Relaxed point defects in Zn3PCl2F (Pm)

Each is one defect in a periodic cell, named by the atoms that it adds and removes. Nearby atoms may have rearranged, and its site needn't be the most stable one. Unless it was free, the lattice is the bulk crystal's, which may come from another functional.

One interstitial Ag atom (AgCl16F8P8Zn24, charge +1), loosely relaxed in r2SCAN:
57
Lattice="-5.8368 7.7758 6.4167 5.8368 7.7758 -6.4167 -11.7354 0 -0.2151" pbc="T T T"
Cl -3.29 9.704 -4.458
Cl -3.303 5.791 -4.444
Cl -6.301 7.808 -4.36
Cl 2.619 5.839 -4.311
Cl 2.558 9.71 -4.314
Cl -0.48 7.779 -4.226
Zn -4.271 7.761 -3.392
Zn -4.134 3.874 -3.319
Zn 1.621 7.737 -3.251
Ag -1.045 12.086 -1.544
P -9.842 3.956 -1.255
P -9.69 7.828 -1.246
P -10.217 11.75 -1.237
P -3.587 11.706 -1.165
P -3.756 3.893 -1.102
P -3.944 7.767 -1.148
Zn -8.89 9.894 -0.763
F -6.98 10.223 -0.739
F -7.024 13.148 -0.666
Zn -8.906 2.039 -0.57
Zn -2.948 1.889 -0.464
Zn -8.867 5.857 -0.548
Zn -8.937 13.529 -0.502
F -1.203 14.369 -0.539
F -6.869 2.208 -0.394
F -6.826 5.708 -0.392
Zn -2.932 5.871 -0.446
Zn -3.077 9.66 -0.306
Zn -5.766 11.712 -0.277
Zn -3.121 13.788 -0.295
Zn -11.641 0.154 -0.194
F -0.95 1.987 -0.249
F -0.939 5.792 -0.244
Zn -11.766 3.836 -0.09
Zn -5.786 3.937 -0.15
Zn -11.634 7.509 -0.128
F -1.027 9.266 -0.125
Zn -5.919 0.487 0.034
Zn -5.768 7.379 0.054
Zn -11.656 10.808 0.248
Cl -9.189 9.728 1.9
Cl -9.11 5.874 1.969
Cl -6.207 11.648 2.009
Cl -6.312 3.883 2.101
Cl -3.307 5.774 2.115
Cl -12.175 7.613 2.094
Cl -3.258 9.692 2.107
Cl -12.1 3.874 2.162
Cl -6.269 7.776 2.196
Cl -12.157 11.516 2.294
Zn -9.978 3.889 3.03
Zn -10.121 7.806 3.031
Zn -4.228 3.82 3.111
Zn -4.273 11.652 3.144
Zn -4.175 7.747 3.22
P -15.452 7.792 5.212
P -9.936 7.843 5.272

One interstitial Ag atom (AgCl16F8P8Zn24, charge -1), loosely relaxed in r2SCAN:
57
Lattice="-5.8368 7.7758 6.4167 5.8368 7.7758 -6.4167 -11.7354 0 -0.2151" pbc="T T T"
Zn 5.686 7.886 -6.294
Cl -3.369 9.705 -4.457
Cl -3.169 5.932 -4.35
Cl 2.456 9.826 -4.266
Cl 2.549 5.874 -4.246
Cl -6.363 7.843 -4.229
Cl -0.473 7.968 -4.156
Zn -4.285 7.775 -3.292
Zn 1.59 7.894 -3.195
Zn 1.443 11.665 -2.867
Ag -1.176 11.65 -1.717
P -9.852 3.889 -1.296
P -8.367 11.665 -1.338
P -3.945 3.89 -1.221
P -9.923 7.826 -1.164
P -3.949 7.705 -1.067
P -3.854 11.669 -1.117
Zn -10.727 11.693 -0.655
Zn -8.969 1.927 -0.601
Zn -8.975 5.861 -0.613
F -6.942 2.029 -0.486
F -6.95 5.743 -0.482
Zn -6.162 11.709 -0.517
Zn -3.022 2.001 -0.403
Zn -3.027 5.783 -0.406
F -6.865 9.099 -0.416
Zn -8.763 9.616 -0.425
Zn -8.757 13.717 -0.421
F -6.836 14.192 -0.414
F -1.213 9.254 -0.309
Zn -3.153 9.658 -0.284
Zn -3.134 13.676 -0.297
F -1.193 14.067 -0.304
F -1.014 2.045 -0.174
Zn -5.953 3.889 -0.215
F -1.021 5.735 -0.175
Zn -11.754 3.892 -0.09
Zn -5.888 0.297 0.004
Zn -5.896 7.472 0.014
Zn -0.161 7.667 0.122
Cl -11.729 11.678 1.468
Cl -9.202 5.861 1.95
Cl -6.236 11.665 1.874
Cl -6.39 3.887 1.973
Cl -12.122 3.892 2.139
Cl -9.008 9.635 2.061
Cl -3.38 5.728 2.15
Cl -12.197 7.718 2.191
Cl -3.288 9.683 2.179
Cl -6.309 7.588 2.277
Zn -9.983 11.668 2.943
Zn -10.005 3.901 3.048
Zn -10.11 7.792 3.113
Zn -4.339 11.667 3.097
Zn -4.243 7.655 3.224
P -15.746 7.736 5.255
P -9.773 7.852 5.341

One interstitial Ag atom (AgCl16F8P8Zn24, charge -3), loosely relaxed in r2SCAN:
57
Lattice="-5.8368 7.7758 6.4167 5.8368 7.7758 -6.4167 -11.7354 0 -0.2151" pbc="T T T"
Cl -0.387 7.523 -4.475
Cl -6.182 7.596 -4.486
Cl 2.37 9.66 -4.512
Cl -3.21 5.782 -4.351
Cl 2.637 5.682 -4.339
Cl -3.13 9.566 -4.336
Zn 1.561 7.745 -3.414
Zn -4.182 7.76 -3.351
Zn 1.859 3.723 -3.029
Zn -5.68 12.488 -2.641
F -6.515 4.88 -1.532
P -9.451 7.639 -1.524
P -9.83 11.56 -1.396
P -3.625 3.725 -1.184
P -9.392 3.712 -1.058
Zn -8.249 5.715 -1.062
P -3.831 7.652 -1.09
P -4.144 11.622 -1.144
Zn -2.583 1.758 -1.01
Zn -2.996 9.719 -0.91
F -0.736 1.284 -0.684
F -1.157 10.229 -0.662
Zn -8.87 9.64 -0.57
Zn -5.848 3.378 -0.43
Zn -2.819 5.705 -0.441
Zn -3.231 13.55 -0.373
F -0.95 13.611 -0.421
Zn -8.109 1.905 -0.311
Zn -8.898 13.336 -0.344
Zn -11.472 15.26 -0.318
Zn -5.806 0.859 -0.18
F -6.768 9.601 -0.226
F -0.695 5.639 -0.091
Zn -11.047 7.123 -0.056
Zn -0.056 11.729 -0.087
F -7.082 12.703 0.041
Zn -5.727 7.842 0.163
Zn -11.12 4.06 0.303
F -7.211 6.684 0.311
Zn -5.777 11.318 0.39
Cl -12.01 8.314 1.582
Cl -9.763 5.757 1.72
Cl -8.974 9.803 1.811
Cl -6.245 4.129 1.877
Cl -12.282 3.277 2.021
Cl -3.176 5.795 2.003
Cl -11.999 11.748 1.972
Cl -3.109 9.764 2.077
Cl -5.974 7.919 2.547
Cl -6.128 11.482 2.658
Zn -4.307 3.835 3.001
Zn -9.935 11.556 3.015
Zn -10.91 7.117 3.336
Zn -3.866 7.908 3.303
Ag -13.237 6.544 4.123
P -9.771 7.758 5.204
P -15.129 7.738 5.323

One interstitial Ag atom (AgCl16F8P8Zn24, charge -2, atomic moments summing to 0.6 μB), loosely relaxed in r2SCAN:
57
Lattice="-5.8368 7.7758 6.4167 5.8368 7.7758 -6.4167 -11.7354 0 -0.2151" pbc="T T T"
Cl -3.312 9.724 -4.455
Cl -3.199 5.952 -4.39
Cl 2.493 9.774 -4.301
Cl 2.562 5.854 -4.236
Cl -6.325 7.915 -4.179
Cl -0.457 7.954 -4.182
Zn -4.235 7.803 -3.284
Zn -4.116 11.671 -3.295
Zn 1.614 7.847 -3.233
Zn 1.331 11.663 -2.862
Ag -1.413 11.669 -1.764
P -9.792 3.892 -1.263
P -3.871 3.893 -1.257
P -8.562 11.666 -1.344
P -9.932 7.779 -1.194
P -3.883 7.735 -1.067
P -4.028 11.672 -1.029
Zn -10.997 11.659 -0.716
Zn -8.907 1.917 -0.609
Zn -8.91 5.866 -0.612
F -6.885 2.012 -0.535
F -6.886 5.768 -0.535
F -6.942 9.057 -0.455
Zn -8.842 9.609 -0.459
Zn -6.338 11.691 -0.501
Zn -8.844 13.719 -0.456
Zn -3.026 1.989 -0.371
Zn -3.027 5.792 -0.369
Zn -3.042 13.612 -0.357
F -6.93 14.253 -0.444
Zn -5.884 3.89 -0.288
Zn -3.057 9.727 -0.349
F -0.999 2.089 -0.161
F -1.001 5.696 -0.159
F -1.176 9.171 -0.174
F -1.165 14.172 -0.179
Zn -11.703 3.894 -0.07
Zn -11.859 7.588 -0.051
Zn -11.849 0.203 -0.049
Zn -5.859 0.254 -0.03
Zn -5.859 7.521 -0.031
Cl -11.757 11.664 1.525
Cl -6.322 3.891 1.885
Cl -9.148 5.837 1.958
Cl -9.035 9.602 2.027
Cl -3.342 5.78 2.117
Cl -6.304 11.671 2.068
Cl -12.076 3.891 2.156
Cl -12.165 7.645 2.237
Cl -6.291 7.601 2.236
Cl -3.277 9.706 2.183
Zn -9.952 11.666 2.91
Zn -10.075 7.752 3.134
Zn -4.352 11.671 3.139
Zn -4.221 7.707 3.184
P -15.759 7.776 5.224
P -9.721 7.82 5.35

One interstitial Ag atom (AgCl16F8P8Zn24, atomic moments summing to 0.6 μB), relaxed in r2SCAN:
57
Lattice="-5.8368 7.7758 6.4167 5.8368 7.7758 -6.4167 -11.7354 0 -0.2151" pbc="T T T"
Zn -0.16 7.757 -6.368
Cl -3.335 5.847 -4.406
Cl -6.316 7.879 -4.376
Cl 2.574 9.701 -4.37
Cl -3.305 9.768 -4.395
Cl 2.625 5.836 -4.341
Cl -0.437 7.782 -4.112
Zn -4.306 7.789 -3.371
Zn -4.363 11.66 -3.325
Zn 1.707 7.757 -3.231
Ag -1.633 11.864 -2.032
P -9.75 3.895 -1.232
P -3.82 3.901 -1.195
P -9.623 7.77 -1.216
P -9.735 11.641 -1.205
P -3.929 7.802 -1.147
P -3.988 11.724 -1.077
Zn -2.918 5.869 -0.576
Zn -3.013 1.92 -0.47
Zn -8.822 1.987 -0.509
Zn -8.833 5.803 -0.496
Zn -8.757 9.736 -0.534
F -1.148 14.293 -0.507
Zn -3.014 9.749 -0.411
F -6.833 10.061 -0.369
Zn -8.969 13.604 -0.437
Zn -3.031 13.726 -0.436
F -6.82 2.028 -0.296
F -0.98 2.014 -0.328
F -6.793 5.656 -0.315
F -0.92 5.804 -0.342
F -1.014 9.29 -0.259
F -6.901 13.622 -0.271
Zn -11.701 0.197 -0.231
Zn -11.64 7.63 -0.182
Zn -5.794 3.779 -0.133
Zn -0.089 11.289 -0.1
Zn -0.017 3.875 0.011
Zn -5.985 11.791 0.025
Zn -5.74 7.346 0.068
Cl -12.21 3.892 2.035
Cl -9.129 5.796 2.024
Cl -3.289 5.846 2.023
Cl -9.102 9.656 1.993
Cl -12.113 11.564 1.98
Cl -12.156 7.627 2.055
Cl -3.276 9.733 2.071
Cl -6.139 3.859 2.157
Cl -6.261 7.738 2.216
Cl -6.267 11.753 2.299
Zn -10.087 11.594 3.001
Zn -10.14 7.788 3.067
Zn -4.018 3.891 3.187
Zn -4.143 7.779 3.187
Zn -4.152 11.688 3.161
P -15.503 7.816 5.199
P -9.927 7.826 5.303

One interstitial B atom (BCl16F8P8Zn24, charge +3), loosely relaxed in r2SCAN:
57
Lattice="-5.8368 7.7758 6.4167 5.8368 7.7758 -6.4167 -11.7354 0 -0.2151" pbc="T T T"
Zn -5.895 7.856 -6.475
Zn -0.1 7.774 -6.433
Cl -3.395 5.854 -4.482
Cl -3.382 9.631 -4.379
Cl 2.58 5.739 -4.206
Cl -0.522 7.717 -4.193
Cl 2.495 9.603 -4.166
Cl -6.358 7.656 -4.06
Zn -7.107 5.599 -3.283
Zn -3.712 3.942 -3.234
Zn -4.066 7.706 -3.198
Zn -4.418 11.343 -3.195
Zn 1.439 3.842 -3.112
Zn 1.481 7.702 -3.148
F -6.965 5.018 -1.477
P -9.815 11.578 -1.309
P -9.962 4.061 -1.076
P -9.732 7.494 -1.144
P -3.821 11.591 -1.051
P -3.684 3.851 -1.002
P -4.009 7.757 -0.96
Zn -8.83 13.581 -0.787
Zn -2.968 13.612 -0.733
F -6.887 1.907 -0.457
Zn -8.901 2.081 -0.464
Zn -8.992 9.608 -0.479
B -9.506 5.779 -0.353
Zn -2.862 9.637 -0.393
F -6.845 13.606 -0.426
Zn -5.856 3.715 -0.348
F -0.952 9.316 -0.283
F -6.949 9.951 -0.326
Zn -2.966 1.881 -0.194
F -1.072 5.846 -0.1
Zn -3.146 5.853 -0.119
Zn -11.805 7.621 -0.092
Zn -11.621 12.094 -0.129
F -1.004 13.752 -0.116
F -0.941 1.869 0.032
Zn -5.85 11.843 -0.03
Zn -0.237 3.918 0.228
Zn -5.816 8.4 0.156
Cl -9.087 5.782 1.387
Cl -6.341 3.949 1.91
Cl -9.148 9.75 1.966
Cl -12.038 11.547 2.086
Cl -12.164 7.665 2.184
Cl -3.344 9.796 2.233
Cl -6.369 11.781 2.206
Cl -12.251 3.918 2.27
Cl -3.343 5.876 2.265
Cl -6.386 7.857 2.262
Zn -4.427 3.865 3.103
Zn -10.265 8.133 3.213
Zn -4.321 7.849 3.265
P -15.6 7.851 5.269
P -9.762 7.809 5.359

One interstitial B atom (BCl16F8P8Zn24, charge +1), relaxed in r2SCAN:
57
Lattice="-5.8368 7.7758 6.4167 5.8368 7.7758 -6.4167 -11.7354 0 -0.2151" pbc="T T T"
Cl -6.279 7.91 -4.491
Cl -3.26 5.846 -4.438
Cl 2.658 5.838 -4.437
Cl -3.189 9.701 -4.427
Cl 2.562 9.748 -4.395
Cl -0.387 7.709 -4.178
Zn -4.302 7.732 -3.441
Zn 1.751 7.812 -3.271
Zn 1.628 11.665 -3.224
P -9.737 3.89 -1.254
P -9.523 7.756 -1.278
P -4.003 11.67 -1.271
P -3.804 3.889 -1.179
P -4.068 7.804 -1.197
P -10.015 11.663 -1.186
Zn -8.741 1.997 -0.596
Zn -8.742 5.781 -0.595
F -0.986 9.036 -0.601
B -2.347 11.666 -0.644
F -0.993 14.31 -0.623
Zn -2.979 1.88 -0.526
Zn -2.98 5.899 -0.529
Zn -8.938 9.796 -0.524
Zn -8.942 13.532 -0.517
F -0.945 2.004 -0.397
F -0.947 5.778 -0.396
Zn -2.853 9.525 -0.437
F -6.908 10 -0.436
F -6.913 13.331 -0.434
Zn -2.853 13.809 -0.436
Zn -11.557 0.246 -0.314
F -6.748 2.054 -0.313
F -6.748 5.729 -0.316
Zn -11.559 7.534 -0.305
Zn -0.049 3.891 -0.069
Zn -0.372 11.658 -0.095
Zn -5.917 0.198 0.038
Zn -5.731 3.891 -0.01
Zn -5.917 7.585 0.035
Zn -6.044 11.667 0.045
Cl -12.116 7.632 1.935
Cl -12.097 3.887 2.013
Cl -3.276 5.804 2.018
Cl -9.023 5.853 1.989
Cl -9.098 9.704 1.976
Cl -3.179 9.718 1.981
Cl -12.108 11.66 2.044
Cl -6.272 3.889 2.19
Cl -6.223 7.85 2.235
Cl -6.169 11.665 2.284
Zn -9.957 3.89 2.723
Zn -10.137 7.823 2.978
Zn -10.072 11.663 3.014
Zn -4.085 7.741 3.143
Zn -4.041 11.665 3.131
P -15.355 7.798 5.136
P -9.907 7.753 5.224

One interstitial B atom (BCl16F8P8Zn24, charge -1), loosely relaxed in r2SCAN:
57
Lattice="-5.8368 7.7758 6.4167 5.8368 7.7758 -6.4167 -11.7354 0 -0.2151" pbc="T T T"
Zn 5.736 7.734 -6.306
Cl 2.612 6.002 -4.479
Cl -3.233 5.835 -4.404
Cl -0.488 7.675 -4.415
Cl 2.508 9.752 -4.448
Cl -6.274 7.76 -4.232
Cl -3.211 9.581 -4.186
Zn -4.272 4 -3.357
Zn 1.516 7.908 -3.415
Zn 2.197 3.901 -3.222
Zn -4.2 7.696 -3.182
Zn -4.361 11.437 -3.148
Zn -8.485 6.575 -1.504
P -8.518 4.305 -1.402
P -10.24 7.992 -1.399
P -9.67 11.845 -1.335
P -4.272 3.885 -1.126
P -3.741 7.83 -0.979
P -3.987 11.621 -0.949
F -6.941 1.52 -0.575
Zn -6.448 3.488 -0.555
Zn -9.079 9.784 -0.561
Zn -8.842 13.807 -0.565
Zn -3.146 2.03 -0.531
F -0.944 10.338 -0.523
Zn -3.025 13.592 -0.547
F -6.974 7.052 -0.448
Zn -2.766 9.769 -0.432
F -0.998 13.722 -0.354
Zn -3.279 5.739 -0.28
Zn -11.156 6.139 -0.349
Zn -11.652 11.902 -0.273
F -6.84 13.573 -0.333
F -1.115 1.95 -0.193
Zn -9.559 2.289 -0.156
F -1.328 5.17 -0.248
F -6.951 9.999 -0.2
B -9.954 4.391 -0.03
Zn -5.684 8.355 0.073
Zn -5.928 11.765 0.196
Zn -11.838 3.572 0.254
Cl -9.212 5.086 1.649
Cl -11.948 7.29 1.739
Cl -9.238 9.814 1.915
Cl -6.257 3.815 1.952
Cl -12.133 11.881 1.973
Cl -3.333 5.951 2.188
Cl -2.934 9.655 2.17
Cl -6.232 8.12 2.33
Cl -12.346 3.617 2.519
Cl -5.9 11.718 2.548
Zn -10.28 7.964 2.989
Zn -4.339 3.942 3.095
Zn -4.184 7.933 3.269
P -9.668 7.777 5.125
P -15.674 8.017 5.306
Zn -11.668 7.729 6.208

One interstitial B atom (BCl16F8P8Zn24, atomic moments summing to 0.6 μB), loosely relaxed in r2SCAN:
57
Lattice="-5.8368 7.7758 6.4167 5.8368 7.7758 -6.4167 -11.7354 0 -0.2151" pbc="T T T"
Zn -6.019 7.737 -6.472
Zn -0.066 7.731 -6.485
Cl -3.279 5.849 -4.442
Cl 2.582 5.969 -4.436
Cl 2.458 9.726 -4.384
Cl -0.537 7.685 -4.262
Cl -3.289 9.633 -4.293
Cl -6.308 7.765 -4.209
Zn -4.305 4.036 -3.346
Zn 1.504 7.849 -3.34
Zn -4.206 7.706 -3.221
Zn -4.425 11.458 -3.177
P -8.543 4.182 -1.411
Zn -8.349 6.485 -1.389
P -10.059 7.903 -1.311
P -9.675 11.834 -1.33
P -4.239 3.92 -1.108
P -3.651 7.885 -1.045
P -4.011 11.67 -0.99
F -6.609 6.773 -0.746
Zn -3.058 13.639 -0.56
Zn -8.865 13.812 -0.598
Zn -9.054 9.809 -0.507
Zn -2.747 9.846 -0.495
F -0.915 10.361 -0.545
F -7.022 1.595 -0.375
Zn -3.159 2.06 -0.445
Zn -6.381 3.602 -0.424
Zn -9.162 2.123 -0.283
F -1.257 5.246 -0.254
Zn -3.27 5.795 -0.292
Zn -11.28 6.276 -0.26
Zn -11.657 11.94 -0.26
F -6.868 13.613 -0.279
F -1.037 13.739 -0.332
F -1.11 1.965 -0.184
F -6.941 9.935 -0.243
B -9.926 4.372 -0.061
Zn -5.641 8.317 -0.026
Zn -11.808 3.551 0.175
Zn -5.941 11.754 0.186
Cl -9.232 5.12 1.552
Cl -11.965 7.289 1.831
Cl -6.302 3.865 1.995
Cl -9.235 9.837 1.958
Cl -12.162 11.859 1.985
Cl -2.984 9.641 2.127
Cl -3.338 5.932 2.155
Cl -6.298 8.002 2.178
Cl -12.366 3.626 2.434
Cl -5.939 11.664 2.527
Zn -4.336 3.941 3.099
Zn -10.32 8.078 3.079
Zn -3.677 11.643 3.144
Zn -4.265 7.907 3.176
P -9.764 7.838 5.223
P -15.766 7.979 5.222

One interstitial B atom (BCl16F8P8Zn24, charge +2, atomic moments summing to 0.5 μB), loosely relaxed in r2SCAN:
57
Lattice="-5.8368 7.7758 6.4167 5.8368 7.7758 -6.4167 -11.7354 0 -0.2151" pbc="T T T"
Zn -0.132 7.789 -6.451
Cl -3.346 5.855 -4.438
Cl -3.375 9.69 -4.374
Cl 2.612 5.738 -4.171
Cl -0.492 7.724 -4.191
Cl 2.495 9.576 -4.181
Cl -6.311 7.587 -4.046
Zn -4.421 11.591 -3.385
Zn -3.728 3.903 -3.23
Zn -7.075 5.557 -3.248
Zn -4.04 7.75 -3.215
Zn 1.442 3.868 -3.055
Zn 1.497 7.72 -3.082
F -6.809 4.976 -1.463
P -9.789 11.563 -1.277
P -3.918 11.66 -1.175
P -9.822 7.511 -1.065
P -3.587 3.838 -0.987
P -9.986 4.114 -1.03
P -3.927 7.783 -0.968
Zn -8.877 13.567 -0.698
Zn -2.963 13.612 -0.68
Zn -8.938 9.577 -0.521
F -6.906 1.924 -0.438
Zn -8.966 2.118 -0.435
Zn -2.959 9.755 -0.434
F -6.872 13.622 -0.395
Zn -5.773 3.658 -0.322
B -9.505 5.795 -0.295
F -6.904 9.928 -0.319
Zn -2.917 1.82 -0.249
F -0.984 9.819 -0.174
Zn -11.745 11.655 -0.184
Zn -3.099 5.865 -0.123
F -1.078 6.018 -0.138
F -1.004 13.559 -0.116
Zn -11.729 15.4 -0.103
F -0.982 1.546 0.006
Zn -5.875 11.867 -0.04
Zn -0.364 3.98 0.069
Zn -0.141 7.827 0.113
Zn -5.758 8.391 0.151
Cl -9.222 5.8 1.547
Cl -6.295 3.962 1.923
Cl -9.1 9.712 1.974
Cl -12.322 3.901 2.151
Cl -12.25 7.845 2.169
Cl -6.354 7.795 2.236
Cl -3.397 9.825 2.206
Cl -11.959 11.501 2.179
Cl -6.347 11.792 2.205
Cl -3.33 5.876 2.263
Zn -4.374 3.836 3.129
Zn -10.227 7.977 3.112
Zn -4.3 7.839 3.282
P -15.572 7.844 5.284
P -9.804 7.785 5.312

One interstitial N atom (Cl16F8NP8Zn24, charge -3), relaxed in r2SCAN:
57
Lattice="-5.8368 7.7758 6.4167 5.8368 7.7758 -6.4167 -11.7354 0 -0.2151" pbc="T T T"
Cl -6.321 8.387 -4.665
Cl 2.473 9.667 -4.662
Cl -3.789 5.929 -4.554
Cl -3.214 9.846 -4.6
Cl 2.67 5.876 -4.528
Cl -0.396 7.72 -4.318
Zn -5.17 4.335 -3.361
Zn 1.759 7.737 -3.409
Zn -5.15 7.35 -3.035
F -6.408 5.837 -2.897
P -9.667 3.929 -1.435
P -4.193 3.9 -1.366
P -9.663 7.763 -1.376
P -9.337 11.59 -1.44
P -3.799 11.748 -1.311
P -4.06 7.79 -1.143
Zn -8.494 13.636 -1.073
Zn -3.014 2.014 -1.012
Zn -2.52 13.654 -0.864
N -0.605 13.815 -0.853
F -1.166 2.614 -0.776
F -1.123 9.145 -0.752
Zn -8.691 5.832 -0.726
Zn -8.866 1.992 -0.568
Zn -3.163 5.78 -0.574
F -1.06 5.833 -0.563
Zn -3.005 9.742 -0.621
Zn -8.75 9.636 -0.466
Zn 0.357 12.223 -0.459
F -6.61 13.675 -0.501
F -6.796 1.911 -0.357
F -6.712 9.715 -0.263
Zn 0.024 4.065 -0.228
Zn 0.004 7.662 -0.2
Zn -5.757 0.047 -0.14
F -6.793 5.823 -0.078
Zn -5.708 11.621 -0.106
Zn -5.903 3.835 0.09
Zn -11.182 14.975 0.076
Zn -5.797 7.727 0.249
Cl -12.184 11.26 1.331
Cl -12.114 4.037 1.849
Cl -9.151 5.836 1.815
Cl -9.204 9.69 1.847
Cl -3.413 9.781 1.822
Cl -3.364 5.725 1.853
Cl -12.187 7.665 1.851
Cl -6.271 11.837 2.084
Cl -6.203 3.826 2.34
Cl -6.509 7.939 2.366
Zn -10.048 3.859 2.879
Zn -10.125 7.783 2.858
Zn -4.056 11.677 2.934
Zn -3.91 3.787 2.984
Zn -5.508 6.978 4.136
P -15.342 7.799 4.96
P -9.678 7.734 5.079

One interstitial N atom (Cl16F8NP8Zn24, charge -1), relaxed in r2SCAN:
57
Lattice="-5.8368 7.7758 6.4167 5.8368 7.7758 -6.4167 -11.7354 0 -0.2151" pbc="T T T"
Cl -6.236 7.685 -4.644
Cl -3.313 9.671 -4.468
Cl -3.248 5.733 -4.411
Cl 2.396 5.768 -4.421
Cl 2.567 9.635 -4.345
Cl -0.523 7.827 -4.21
Zn -4.276 7.704 -3.449
Zn 1.582 7.677 -3.289
Zn -4.164 11.65 -3.268
Zn 1.662 11.592 -3.217
P -9.848 7.677 -1.273
P -9.804 3.837 -1.219
P -3.88 3.775 -1.203
P -4.02 7.584 -1.21
P -9.923 11.574 -1.18
P -3.482 11.56 -1.097
Zn -2.351 14.11 -0.955
N -2.012 12.301 -0.886
Zn -8.879 5.783 -0.551
Zn -8.935 9.634 -0.579
Zn -2.987 1.838 -0.465
Zn -8.742 1.99 -0.534
Zn -3.009 5.712 -0.502
F -7.027 9.196 -0.52
F -6.87 5.689 -0.371
Zn -3.169 9.466 -0.389
Zn -8.918 13.449 -0.422
Zn -11.352 0.504 -0.342
F -6.749 2.045 -0.332
F -1.003 5.729 -0.25
F -1.123 9.351 -0.342
Zn -0.392 11.511 -0.319
F -6.785 13.649 -0.286
F -0.952 2.157 -0.217
Zn -6.053 0.08 -0.055
Zn -11.747 3.962 -0.069
Zn -5.962 7.633 -0.08
Zn -5.787 3.917 -0.017
Zn -0.072 7.689 0.025
Zn -5.185 12.49 0.125
Cl -3.243 5.706 2.038
Cl -9.122 5.83 1.989
Cl -9.109 9.63 1.966
Cl -12.157 11.612 1.959
Cl -6.213 11.553 2.014
Cl -12.191 7.666 2.064
Cl -3.247 9.653 2.09
Cl -12.093 3.873 2.197
Cl -6.259 3.865 2.197
Cl -6.157 7.651 2.193
Zn -10.124 7.787 3.025
Zn -10.178 11.551 2.994
Zn -4.094 7.68 3.186
Zn -4.248 11.588 3.179
F -6.703 7.487 5.081
P -15.168 7.734 5.144
P -9.915 7.727 5.273

One interstitial N atom (Cl16F8NP8Zn24, charge +1), loosely relaxed in r2SCAN:
57
Lattice="-5.8368 7.7758 6.4167 5.8368 7.7758 -6.4167 -11.7354 0 -0.2151" pbc="T T T"
Zn -0.128 7.746 -6.473
Cl -3.152 9.684 -4.514
Cl -3.296 5.854 -4.432
Cl -6.264 7.944 -4.413
Cl 2.561 9.742 -4.441
Cl 2.657 5.873 -4.301
Cl -0.409 7.693 -4.231
Zn -4.225 7.82 -3.436
Zn 1.679 7.853 -3.269
P -9.594 7.777 -1.276
P -10.033 11.666 -1.254
P -3.875 11.654 -1.326
P -9.696 3.89 -1.241
P -3.871 3.894 -1.246
P -3.998 7.935 -1.17
Zn -8.703 1.96 -0.649
Zn -8.707 5.823 -0.645
Zn -3.001 1.875 -0.542
Zn -2.997 5.908 -0.538
Zn -8.973 9.808 -0.507
N -2.458 11.669 -0.522
Zn -8.968 13.52 -0.508
F -0.932 14.117 -0.454
F -6.713 1.937 -0.396
F -0.97 1.998 -0.375
F -0.969 5.788 -0.373
F -6.717 5.86 -0.396
F -0.931 9.235 -0.439
F -6.891 9.921 -0.398
Zn -0.467 11.654 -0.36
F -6.893 13.391 -0.401
Zn -11.592 0.203 -0.241
Zn -11.6 7.58 -0.239
Zn -2.813 9.631 -0.192
Zn -2.808 13.702 -0.204
Zn -5.789 3.891 -0.062
Zn -5.969 7.822 -0.058
Zn 0.007 3.886 -0.016
Zn -5.888 11.66 -0.042
Cl -8.995 5.861 1.908
Cl -12.16 11.667 1.863
Cl -12.043 3.887 2.045
Cl -3.275 5.807 1.976
Cl -12.102 7.611 2.005
Cl -9.138 9.698 1.983
Cl -6.269 3.891 2.135
Cl -3.178 9.686 2.125
Cl -6.246 7.859 2.188
Cl -6.173 11.662 2.206
Zn -9.867 3.878 2.748
Zn -10.198 11.667 2.944
Zn -10.065 7.732 2.984
Zn -4.172 3.886 3.128
Zn -4.159 7.697 3.149
Zn -4.11 11.671 3.162
P -15.421 7.778 5.139
P -9.834 7.624 5.249

One interstitial N atom (Cl16F8NP8Zn24, atomic moments summing to 0.7 μB), loosely relaxed in r2SCAN:
57
Lattice="-5.8368 7.7758 6.4167 5.8368 7.7758 -6.4167 -11.7354 0 -0.2151" pbc="T T T"
Cl -6.237 7.724 -4.631
Cl -3.261 9.65 -4.479
Cl -3.25 5.734 -4.435
Cl 2.404 5.8 -4.419
Cl 2.58 9.651 -4.366
Cl -0.518 7.823 -4.199
Zn -4.28 7.674 -3.456
Zn 1.581 7.734 -3.271
Zn 1.688 11.59 -3.235
P -9.835 7.701 -1.265
P -3.887 3.795 -1.221
P -9.839 3.853 -1.249
P -4.03 7.598 -1.21
P -9.91 11.581 -1.197
P -3.542 11.527 -1.118
N -2.087 12.223 -0.753
Zn -8.743 2.013 -0.622
Zn -8.877 5.787 -0.615
Zn -8.908 9.648 -0.576
Zn -2.456 14.079 -0.562
Zn -3.002 1.854 -0.477
Zn -2.996 5.727 -0.499
F -7.005 9.223 -0.512
Zn -11.379 0.479 -0.365
F -6.878 5.721 -0.378
Zn -8.956 13.483 -0.446
F -6.76 2.091 -0.344
F -0.963 2.129 -0.256
Zn -3.113 9.413 -0.326
F -1.093 9.383 -0.335
Zn -0.359 11.447 -0.326
F -6.819 13.714 -0.34
F -0.998 5.72 -0.224
Zn -11.776 7.665 -0.158
Zn -11.764 3.937 -0.054
Zn -5.977 7.637 -0.069
Zn -6.071 0.158 -0.039
Zn -5.789 3.95 -0.027
Zn -5.251 12.587 0.036
Cl -12.161 11.637 1.892
Cl -6.197 11.562 1.89
Cl -3.218 5.7 2.024
Cl -9.084 5.808 1.991
Cl -9.12 9.621 1.979
Cl -12.163 7.662 2.084
Cl -3.243 9.67 2.063
Cl -12.014 3.843 2.244
Cl -6.245 3.878 2.197
Cl -6.171 7.664 2.213
Zn -9.847 3.816 2.998
Zn -10.182 11.555 2.969
Zn -10.089 7.752 3.055
Zn -4.099 7.656 3.157
Zn -4.303 11.603 3.154
P -15.199 7.759 5.115
F -6.743 7.248 5.236
P -9.93 7.715 5.311
